Relaxed crystal structures

He2Ba2CuScO4 (P4/mmm), relaxed in r2SCAN:
{"group": "P4/mmm", "cell": {"a": 4.238, "c": 8.006}, "sites": [["Ba", "2g", 0, 0, 0.2777], ["Cu", "1c", 0.5, 0.5, 0], ["Sc", "1d", 0.5, 0.5, 0.5], ["O", "2e", 0, 0.5, 0.5], ["O", "2h", 0.5, 0.5, 0.2301], ["He", "2f", 0, 0.5, 0]]}
